Relaxed structures: Pm-3m PrCd(100) on P4/nmm WO3(001)

2 cells of PrCd(100) on 1 of WO3(001), with [01-1] along [100]; the film is strained by −2.6% and −2.6% in the plane and +5.0% along its normal. The learned potential PET-MAD placed the film on the substrate, for up to three pairs of terminations. DFT then relaxed up to 6 Å on each side of the interface, with the rest of the substrate held and the rest of the film rigid, and the same atoms of each slab alone.

The interface (6 Cd, 36 O, 6 Pr and 12 W atoms), relaxed in r2SCAN+rVV10:
60
Lattice="5.3025 0 0 0 5.3025 0 0 0 48" pbc="T T F"
O 0 2.65 6.874
W 0.006 2.653 8.559
O 1.351 1.299 8.834
O 3.949 1.298 8.836
O 1.346 4.006 8.824
O 3.942 3.998 8.824
W 2.656 0.001 9.25
O 5.3 2.655 10.882
O 2.653 5.3 10.968
W 0 2.651 12.636
O 1.326 1.326 12.893
O 3.977 1.326 12.893
O 1.326 3.977 12.893
O 3.977 3.977 12.893
W 2.651 0 13.15
O 0 2.651 14.804
O 2.651 0 14.903
W 0 2.651 16.557
O 1.326 1.326 16.813
O 3.977 1.326 16.813
O 1.326 3.977 16.813
O 3.977 3.977 16.813
W 2.651 0 17.07
O 0 2.651 18.724
O 2.651 0 18.823
W 0 2.651 20.477
O 1.326 1.326 20.734
O 3.977 1.326 20.734
O 1.326 3.977 20.734
O 3.977 3.977 20.734
W 2.651 0 20.99
O 0 2.651 22.644
O 2.651 0 22.743
W 0 2.651 24.397
W 2.653 0.002 24.741
O 1.326 1.326 24.654
O 3.977 1.326 24.654
O 1.326 3.977 24.654
O 3.977 3.977 24.654
O 5.272 2.619 26.594
O 2.673 0.025 26.724
W 5.301 2.655 28.306
W 2.654 0.008 28.561
O 1.283 3.969 28.785
O 1.318 1.385 28.876
O 4.004 3.947 28.87
O 4.025 1.355 28.96
O 2.591 5.244 30.607
Pr 0.031 0.01 30.692
Pr 2.66 2.683 30.693
Cd 0.003 2.656 32.713
Cd 2.699 0.048 33.022
Pr 0.026 0.014 34.83
Pr 2.663 2.678 34.831
Cd 2.671 0.022 36.843
Cd 0.02 2.673 36.843
Pr 0.018 0.011 38.917
Pr 2.669 2.662 38.917
Cd 2.671 0.012 40.884
Cd 0.02 2.663 40.884

The strained slab of Pm-3m PrCd(100) alone (6 Cd and 6 Pr atoms), relaxed in r2SCAN+rVV10:
12
Lattice="5.3025 0 0 0 5.3025 0 0 0 24" pbc="T T F"
Pr 2.654 2.639 7.208
Pr 0.002 5.29 7.208
Cd 0.002 2.639 9.049
Cd 2.653 5.29 9.049
Pr 2.653 2.639 11.06
Pr 0.002 5.29 11.06
Cd 0.002 2.64 13.049
Cd 2.654 5.291 13.049
Pr 2.651 2.629 15.122
Pr 0 5.28 15.122
Cd 0.002 2.63 17.09
Cd 2.653 5.282 17.09
